Relaxed crystal structures

BeV4O8 (F-43m), relaxed in r2SCAN+U:
{"group": "F-43m", "cell": {"a": 8.011}, "sites": [["Be", "4a", 0, 0, 0], ["V", "16e", 0.6206, 0.6206, 0.6206], ["O", "16e", 0.8749, 0.8749, 0.8749], ["O", "16e", 0.3829, 0.3829, 0.3829]]}

Li2V3O5 (C2/m), relaxed in r2SCAN+U:
{"group": "C2/m", "cell": {"a": 9.16, "b": 4.223, "c": 6.541, "beta": 135.02}, "sites": [["V", "2a", 0, 0, 0], ["V", "4i", 0.4085, 0, 0.6043], ["Li", "4i", 0.1995, 0, 0.8031], ["O", "2b", 0, 0.5, 0], ["O", "4i", 0.2956, 0, 0.2017], ["O", "4i", 0.1016, 0, 0.3927]]}

V2SiO4 (Pmma), relaxed in r2SCAN+U:
{"group": "Pmma", "cell": {"a": 5.948, "b": 2.882, "c": 8.618}, "sites": [["V", "2b", 0, 0.5, 0], ["V", "2e", 0.25, 0, 0.2755], ["Si", "2f", 0.25, 0.5, 0.6428], ["O", "2e", 0.25, 0, 0.0409], ["O", "2e", 0.25, 0, 0.5381], ["O", "4j", 0.9817, 0.5, 0.2611]]}

V2SiO4 (Fddd), relaxed in r2SCAN+U:
{"group": "Fddd", "origin": 2, "cell": {"a": 5.682, "b": 11.497, "c": 9.314}, "sites": [["Si", "8a", 0.125, 0.125, 0.125], ["V", "16g", 0.125, 0.125, 0.4351], ["O", "32h", 0.9587, 0.051, 0.2342]]}
